Relaxed structures: amorphous Si90B10 oxynitride with 5% N

A learned potential made each cell by melting and quenching, and DFT then relaxed it at 0 K.

A cell of the glass, with its volume free (B3N3O62Si31), relaxed in r2SCAN+rVV10:
99
Lattice="11.1813 0 0 0 11.1813 0 0 0 11.1813" pbc="T T T"
O 0.66 5.965 0.037
O 5.229 0.084 0.063
Si 0.179 7.509 0.104
O 3.35 6.29 0.202
O 7.058 3.127 0.363
B 5.703 3.343 0.392
Si 8.385 4.066 0.393
Si 2.078 5.302 0.456
O 7.638 8.213 0.578
O 7.837 5.59 0.671
Si 6.801 6.847 0.65
O 4.583 8.843 0.798
O 9.573 9.856 0.829
O 4.908 2.479 1.087
Si 10.459 11.139 1.215
Si 4.873 0.903 1.413
O 0.894 10.958 1.401
O 9.359 3.593 1.602
O 0.093 7.932 1.66
O 3.372 0.54 1.86
O 5.728 7.046 1.892
B 4.696 7.988 1.863
O 2.041 4.875 1.995
Si 1.857 0.721 2.329
O 1.396 2.283 2.318
O 9.94 0.638 2.543
O 5.909 0.449 2.563
O 3.798 8.144 2.888
Si 1.493 3.751 3.016
Si 9.574 3.814 3.191
Si 0.038 7.901 3.267
O 11.153 4.226 3.422
N 8.229 4.846 3.682
O 9.869 7.103 3.689
O 1.742 0.178 3.848
O 1.413 7.248 3.788
O 11.173 9.373 3.931
Si 6.568 0.79 3.991
Si 9.449 0.916 4.055
O 6.741 2.387 4.085
O 9.376 2.517 4.129
Si 2.971 7.523 4.136
O 8.036 0.144 4.152
O 2.66 3.682 4.161
O 5.385 4.432 4.233
Si 6.916 3.945 4.482
O 3.583 6.125 4.509
Si 8.834 6.226 4.555
Si 3.86 4.596 4.814
Si 0.627 10.622 4.756
O 5.647 0.103 5.134
O 10.555 0.387 5.096
O 7.653 7.115 5.287
O 3.08 8.447 5.463
O 9.631 5.517 5.795
O 7.332 4.125 6.051
O 1.371 10.277 6.139
N 3.821 4.38 6.494
Si 2.666 9.453 6.648
Si 5.188 0.174 6.676
O 8.406 1.378 6.681
Si 8.599 4.796 6.836
O 5.574 6.5 6.837
Si 7.09 7.077 6.83
O 4.706 1.693 6.873
O 3.98 10.353 6.977
B 7.606 0.67 7.259
Si 4.211 3.053 7.52
O 7.11 8.514 7.524
Si 4.778 5.324 7.582
O 9.405 3.763 7.683
O 7.97 6.027 7.71
N 6.566 11.075 7.747
O 2.195 8.825 8.067
O 5.432 3.923 8.228
O 2.973 2.762 8.498
Si 6.869 9.622 8.671
O 10.351 1.674 8.785
O 4.02 5.924 8.894
Si 10.153 3.282 8.986
O 0.502 3.844 9.007
O 0.573 10.553 9.338
O 5.541 9.333 9.524
Si 1.8 9.481 9.505
Si 1.828 3.093 9.572
O 8.192 9.67 9.639
Si 0.078 0.834 9.823
O 3.128 10.141 10.143
O 1.42 1.661 10.189
O 9.275 3.827 10.243
Si 4.575 5.806 10.416
O 5.883 6.753 10.493
O 9.935 7.769 10.541
O 1.306 8.351 10.52
O 2.398 4.006 10.749
Si 4.604 9.86 10.737
Si 8.834 8.904 10.942
O 5.112 4.389 10.956
O 10.285 0.892 11.108

A cell of the glass, with its volume free (B4N4O62Si31), relaxed in r2SCAN+rVV10:
101
Lattice="11.0824 0 0 0 11.0824 0 0 0 11.0824" pbc="T T T"
O 7.813 0.06 0.045
O 9.066 2.306 0.098
Si 8.928 3.888 0.122
O 7.326 4.22 0.082
Si 8.179 7.887 0.519
Si 9.156 0.786 0.57
O 5.534 5.758 1.141
O 2.553 8.573 1.224
O 5.342 0.288 1.284
O 9.204 8.909 1.254
O 9.804 4.328 1.423
O 1.448 0.428 1.501
O 7.628 7.06 1.812
O 1.072 5.442 2.093
O 9.272 0.641 2.168
Si 0.005 4.184 2.401
Si 6.505 6.081 2.439
B 9.831 8.548 2.441
O 0.582 2.673 2.509
O 4.864 9.176 2.542
O 10.573 7.421 2.585
Si 3.324 8.671 2.632
Si 5.63 10.596 2.685
Si 1.551 1.388 2.795
O 7.236 4.726 2.937
O 3.05 1.981 2.961
O 7.191 10.416 3.064
O 5.661 2.694 3.206
O 3.402 7.166 3.192
Si 0.425 6.337 3.352
Si 8.758 10.75 3.357
O 9.674 9.406 3.478
O 2.487 9.639 3.599
O 4.917 0.333 3.892
Si 4.401 1.871 3.855
Si 6.886 3.501 3.911
N 10.763 4.882 3.949
O 8.264 2.681 4.042
N 5.896 6.674 3.98
O 1.16 0.447 4.086
Si 4.203 6.512 4.421
B 1.544 10.233 4.389
O 3.672 4.993 4.53
O 1.189 7.043 4.608
O 9.115 0.394 4.75
Si 9.152 1.942 5.18
O 10.614 2.594 5.297
Si 6.986 6.995 5.302
N 4.095 2.485 5.405
Si 0.077 4.112 5.403
O 8.346 6.127 5.422
O 6.437 3.831 5.452
O 7.452 8.57 5.502
O 1.032 9.549 5.471
Si 3.24 3.961 5.722
O 1.647 3.953 5.818
O 3.796 7.222 5.86
Si 0.804 7.993 5.896
O 10.322 7.674 6.192
Si 5.346 3.114 6.444
Si 9.516 6.309 6.545
O 10.491 5.013 6.571
O 6.112 6.696 6.647
O 5.213 9.229 6.621
O 8.53 2.098 6.659
O 7.195 10.948 6.691
Si 6.829 9.407 6.763
Si 4.852 7.684 7.006
N 4.242 4.23 7.148
O 1.592 7.605 7.273
Si 7.435 1.257 7.466
O 6.067 2.131 7.49
O 8.946 6.399 8.056
O 7.23 8.726 8.214
O 2.609 5.55 8.676
Si 1.682 6.859 8.727
O 4.878 7.699 8.65
Si 3.699 4.363 8.759
O 7.988 0.949 8.945
O 2.911 3.013 9.149
O 0.206 6.49 9.236
Si 6.407 7.832 9.324
Si 9.74 6.117 9.446
O 6.673 6.275 9.734
O 5.905 0.255 9.754
O 2.412 7.805 9.794
B 7.24 0.405 9.949
O 4.838 4.516 9.93
O 9.589 4.57 9.894
B 2.676 2.003 10.003
O 1.369 1.682 10.252
O 1.555 10.122 10.366
O 3.676 1.297 10.622
O 9.119 7.027 10.62
O 4.114 9.736 10.609
O 6.918 8.515 10.749
Si 6.063 5.171 10.764
Si 2.662 9.032 10.764
Si 4.742 0.122 10.871
O 10.436 0.141 10.949
Si 0.93 0.342 11.05

A cell of the glass, with its volume free (B3N3O62Si31), relaxed in r2SCAN+rVV10:
99
Lattice="11.337 0 0 0 11.337 0 0 0 11.337" pbc="T T T"
Si 5.138 3.138 0
Si 6.303 10.574 0.025
O 3.969 4.262 0.125
O 0.172 10.055 0.307
O 10.701 1.189 0.434
O 9.283 7.691 0.403
O 7.027 9.274 0.726
O 10.718 5.39 0.935
O 9.047 10.469 0.946
N 2.122 5.993 1.119
Si 10.548 11.06 1.13
O 6.485 0.301 1.216
Si 3.061 4.571 1.412
B 8.188 9.524 1.422
O 3.043 9.954 1.359
O 5.274 2.512 1.466
Si 9.824 6.65 1.492
O 2.017 3.353 1.753
Si 0.626 5.918 1.919
Si 5.732 1.203 2.303
O 8.527 6.15 2.276
O 11.103 7.281 2.329
O 8.425 8.916 2.634
O 4.004 4.708 2.708
O 10.831 11.178 2.731
O 4.527 0.283 2.847
Si 3.193 10.731 2.803
O 1.978 0.445 2.873
Si 1.291 3.472 3.221
O 0.698 4.982 3.236
O 0.192 2.314 3.393
O 6.641 1.68 3.534
Si 0.565 0.742 3.566
N 6.986 4.413 3.712
Si 8.103 5.515 3.689
Si 8.48 8.669 4.186
O 3.173 9.822 4.173
Si 3.821 4.238 4.253
Si 6.501 3.05 4.449
O 2.402 3.432 4.396
O 9.486 5.41 4.64
O 7.794 7.145 4.603
O 4.901 3.19 4.804
O 9.9 8.189 4.909
O 3.805 5.651 5.008
O 7.886 9.925 4.972
O 0.732 0.469 5.152
Si 9.305 6.775 5.466
Si 3.161 9.119 5.645
O 2.136 7.8 5.671
O 7.241 2.697 5.856
O 4.458 8.108 5.934
Si 3.425 6.805 6.027
O 9.823 0.049 6.155
Si 8.425 10.621 6.341
Si 11.286 0.612 6.561
O 7.255 0.244 6.875
O 2.974 10.076 6.947
O 9.165 6.587 7.023
O 10.972 2.097 7.12
Si 7.114 1.837 7.196
O 3.244 6.062 7.429
O 8.824 9.425 7.351
O 0.831 11.235 7.73
O 5.679 2.066 7.911
O 10.044 4.314 7.951
O 8.422 2.223 8.094
Si 9.968 2.724 8.22
Si 2.355 10.884 8.242
Si 9.062 5.528 8.252
O 3.265 0.897 8.38
O 3.555 3.589 8.488
O 7.541 5.014 8.51
Si 4.269 2.125 8.721
Si 3.592 5.206 8.74
Si 9.332 9.595 8.868
O 5.092 5.622 9.179
O 10.869 9.18 9.156
O 9.26 11.154 9.32
O 9.502 6.359 9.557
O 10.524 2.434 9.729
O 8.257 8.692 9.656
Si 6.525 5.237 9.773
O 2.517 5.77 9.81
N 2.204 10.037 9.816
B 8.258 0.43 10.055
O 7.025 11.199 10.062
O 4.645 1.998 10.301
Si 0.679 9.29 10.302
Si 8.484 7.299 10.402
O 7.115 6.483 10.638
O 6.424 3.915 10.711
O 0.965 7.747 10.738
O 8.59 1.528 10.774
B 9.964 1.753 10.767
O 4.829 10.231 10.827
Si 2.301 6.857 10.981
O 3.504 7.96 11.048
Si 3.384 9.589 11.115

A cell of the glass, with its volume free (B3N3O62Si31), relaxed in r2SCAN+rVV10:
99
Lattice="11.3198 0 0 0 11.3198 0 0 0 11.3198" pbc="T T T"
O 7.185 4.388 0.345
O 1.892 2.532 0.427
O 4.863 6.903 0.401
Si 7.511 2.763 0.543
O 9.778 6.725 0.506
O 2.212 6.876 0.598
O 9.116 2.491 0.755
Si 6.025 7.912 0.865
O 8.708 9.064 1.315
O 7.336 6.855 1.441
O 1.833 10.207 1.398
Si 8.931 7.513 1.629
O 8.931 0.069 1.691
Si 7.089 5.164 1.741
O 11.24 1.322 1.775
Si 9.663 1.513 1.931
Si 1.285 2.214 1.861
B 9.362 10.134 1.916
O 7.022 2.51 2.118
O 5.702 8.825 2.134
Si 2.113 7.058 2.214
O 2.33 1.215 2.62
O 0.864 3.597 2.618
O 8.366 4.678 2.624
O 5.741 5.096 2.62
O 0.666 7.648 2.657
O 3.304 7.992 2.707
O 10.423 9.833 2.696
Si 2.334 10.926 2.788
O 2.329 5.667 2.987
O 9.429 7.199 3.1
Si 4.475 8.95 3.222
O 3.844 10.439 3.219
Si 7.965 3.2 3.31
N 9.279 2.146 3.551
Si 1.213 4.749 3.702
Si 10.906 7.255 3.832
O 1.314 10.433 3.958
Si 5.595 4.473 4.146
O 11.289 5.715 4.195
Si 11.079 10.059 4.163
O 4.451 3.352 4.284
O 6.996 3.703 4.495
O 5.024 8.409 4.635
O 0.446 1.94 4.666
Si 10.218 1.56 4.901
O 10.231 11.251 4.853
B 4.265 2.197 5.019
O 1.824 4.114 5.039
N 10.864 8.546 5.012
O 5.302 5.748 5.073
O 3.004 1.717 5.155
Si 1.683 2.569 5.48
O 5.244 1.51 5.646
Si 5.351 7.232 5.708
O 6.85 7.521 6.262
O 9.822 2.105 6.362
O 6.985 0.009 6.738
Si 10.251 8.618 6.66
O 9.133 9.785 6.818
O 7.176 2.673 6.861
O 4.238 7.239 6.884
O 9.437 7.232 6.913
Si 6.173 1.405 6.952
O 1.452 2.548 7.043
O 7.736 5.244 7.191
Si 7.913 6.829 7.293
O 0.102 8.935 7.749
Si 8.169 10.751 7.676
O 1.209 11.299 7.731
Si 7.522 3.835 7.933
Si 9.695 2.038 8.004
O 2.715 9.108 7.953
Si 3.87 8.026 8.244
O 8.931 0.666 8.348
Si 1.215 1.53 8.259
O 5.48 1.48 8.417
Si 1.319 9.817 8.382
O 8.948 3.36 8.557
O 5.23 8.764 8.729
O 11.075 1.925 8.809
O 7.504 7.333 8.792
O 7.565 9.947 8.929
O 6.326 3.89 8.999
O 2.332 1.775 9.318
Si 6.722 8.659 9.315
O 3.397 7.017 9.449
O 10.902 6.57 9.569
Si 5.651 2.538 9.711
O 1.343 9.98 10.025
O 6.941 1.947 10.627
N 4.409 2.835 10.703
B 10.361 6.646 10.652
Si 3.068 1.934 10.752
O 6.679 8.624 10.935
Si 3.453 7.404 11.016
O 3.26 0.318 11.126
O 3.529 9.025 11.122
Si 2.461 10.261 11.208

A cell of the glass, with its volume free (B4N4O62Si31), relaxed in r2SCAN+rVV10:
101
Lattice="10.9871 0 0 0 10.9871 0 0 0 10.9871" pbc="T T T"
Si 4.999 7.997 0.09
O 6.26 2.761 0.436
Si 10.437 8.793 0.412
Si 3.043 5.727 0.535
Si 0.18 6.427 0.521
O 4.155 6.856 0.864
Si 7.253 1.629 1.042
O 3.694 4.335 1.025
O 5.997 8.864 1.04
O 10.907 10.177 1.1
O 1.627 6.056 1.229
O 3.811 1.611 1.267
O 10.251 7.517 1.444
O 6.454 0.452 1.813
O 8.215 2.526 1.989
Si 3.646 3.073 1.983
O 2.162 10.664 2.227
Si 6.043 9.928 2.262
O 10.581 3.599 2.479
Si 0.541 10.697 2.499
O 2.212 3.062 2.7
Si 9.035 3.528 2.935
O 4.552 9.843 2.91
O 0.279 1.23 2.95
O 4.899 3.266 2.981
Si 0.74 2.743 3.22
O 8.626 5.098 3.228
O 7.124 9.536 3.402
Si 3.307 10.743 3.386
O 10.705 9.861 3.618
O 3.996 1.092 3.987
O 9.715 7.456 3.983
Si 4.935 2.363 4.309
O 8.936 2.872 4.428
Si 9.451 5.941 4.362
O 2.349 10.259 4.578
O 6.451 2.008 4.7
O 10.905 5.294 4.661
Si 10.182 8.812 4.713
O 0.761 3.106 4.812
Si 7.124 9.124 4.969
O 6.203 7.725 5.145
B 0.31 4.227 5.414
O 8.719 9.244 5.416
Si 7.786 2.453 5.474
O 4.278 3.232 5.49
O 0.58 8.538 5.607
O 8.696 5.959 5.816
Si 2.016 9.33 5.832
O 3.432 8.486 5.902
O 5.943 9.91 5.893
Si 5.058 8.489 6.129
O 8.274 1.185 6.315
O 10.61 0.947 6.416
O 2.297 1.807 6.427
O 7.568 3.711 6.492
Si 3.61 2.651 6.825
O 0.189 4.29 6.788
Si 8.084 5.125 7.032
O 1.664 10.404 7.009
Si 1.108 0.93 7.061
B 9.4 0.962 7.054
O 4.713 1.669 7.528
O 5.178 7.762 7.558
O 3.22 3.932 7.73
B 10.799 5.233 7.687
O 6.962 5.908 7.852
O 0.565 6.267 8.094
O 9.408 5.01 8.18
O 7.597 8.513 8.242
O 10.297 8.509 8.183
O 4.174 10.173 8.169
O 9.256 0.809 8.41
Si 6.45 7.35 8.442
O 6.756 0.085 8.461
Si 5.182 0.427 8.457
O 2.091 8.532 8.514
O 0.901 1.494 8.564
Si 0.668 7.775 8.786
O 7.238 2.566 8.955
Si 8.957 8.382 9.115
Si 7.842 1.069 9.178
Si 3.456 3.99 9.333
Si 3.032 9.673 9.263
B 1.911 1.416 9.45
O 5.084 4.058 9.535
O 8.706 6.912 9.726
N 2.774 2.51 9.923
O 2.859 5.394 9.921
N 2.43 0.148 10.007
O 5.02 0.836 10.043
Si 6.523 3.555 10.036
Si 9.084 5.376 9.992
O 5.922 7.27 9.96
O 7.661 4.673 10.283
N 0.515 7.803 10.448
O 3.882 8.97 10.442
O 9.182 9.288 10.445
Si 3.608 1.228 10.711
O 8.057 0.939 10.785
N 10.421 5.103 10.852

A cell of the glass, with its volume free (B3N3O62Si31), relaxed in r2SCAN+rVV10:
99
Lattice="11.3663 0 0 0 11.3663 0 0 0 11.3663" pbc="T T T"
O 5.338 0.362 0.046
O 9.511 3.546 0.013
O 9.002 6.037 0.229
O 7.573 10.435 0.216
O 7.338 2.082 0.287
O 9.716 9.064 0.272
O 0.379 10.703 0.334
Si 5.731 1.874 0.462
Si 7.434 6.4 0.505
Si 0.101 0.849 0.834
O 9.848 1.11 0.765
Si 9.871 4.827 0.925
N 0.186 5.05 0.991
O 7.473 7.911 1.105
Si 8.332 9.288 1.061
Si 1.313 6.355 1.333
O 6.859 5.267 1.537
O 0.721 7.753 1.93
O 5.32 2.131 2.009
O 2.597 5.807 2.162
O 0.586 0.975 2.372
O 9.247 4.604 2.421
O 8.517 9.866 2.565
Si 7.674 4.723 2.829
O 7.087 0.65 3.238
B 0.528 7.734 3.283
Si 6.213 2.007 3.358
O 7.173 3.31 3.406
B 3.118 5.536 3.398
Si 7.737 10.635 3.76
O 7.473 5.887 3.926
O 4.098 6.366 3.883
O 0.834 6.546 3.907
Si 0.844 0.886 3.969
O 0.096 8.8 3.981
O 2.791 4.455 4.194
O 1.854 2.066 4.367
O 6.595 9.659 4.375
O 1.535 10.858 4.475
O 5.308 1.984 4.702
O 10.837 1.06 4.843
O 9.882 6.169 4.844
O 0.31 4.183 4.93
Si 1.791 3.515 5.048
O 8.721 10.946 4.992
Si 0.021 5.756 5.078
Si 8.347 6.267 5.223
Si 0.797 9.607 5.209
Si 4.526 6.436 5.451
O 7.999 7.772 5.647
O 5.347 7.794 5.691
Si 6.675 8.696 5.676
Si 10.002 0.055 5.822
O 5.41 5.153 5.895
O 1.775 8.658 6.076
O 10.985 10.168 6.16
Si 5.452 1.989 6.319
O 8.048 5.176 6.367
O 3.191 6.461 6.355
O 0.553 6.32 6.483
O 2.033 3.365 6.661
O 5.726 0.484 6.799
O 6.64 3 6.766
Si 6.616 4.615 6.845
Si 1.854 7.211 6.837
O 4.152 2.494 7.099
O 6.804 9.527 7.051
O 9.519 0.645 7.246
B 2.925 2.838 7.563
Si 5.914 10.629 7.815
O 6.426 5.196 8.325
O 4.508 9.912 8.267
O 1.851 7.279 8.421
O 0.134 1.547 8.642
Si 10.061 0.769 8.767
O 4.866 7.347 8.847
N 2.649 2.694 9.002
O 6.651 11.104 9.182
Si 5.477 5.942 9.38
Si 4.426 8.786 9.453
O 10.233 10.702 9.512
Si 1.027 2.472 9.621
O 4.213 4.954 9.589
O 9.033 1.651 9.656
O 0.435 4.023 9.723
Si 1.712 7.775 9.941
O 0.365 8.642 10.056
Si 3.63 3.56 10.17
O 2.985 8.757 10.166
O 6.421 6.292 10.633
O 5.485 9.218 10.598
Si 10.838 9.786 10.72
Si 6.263 10.624 10.692
O 4.891 2.827 10.845
Si 1.158 4.814 10.934
N 1.696 6.46 11
O 0.865 1.822 11.131
Si 8.898 2.076 11.215
O 2.505 3.933 11.28
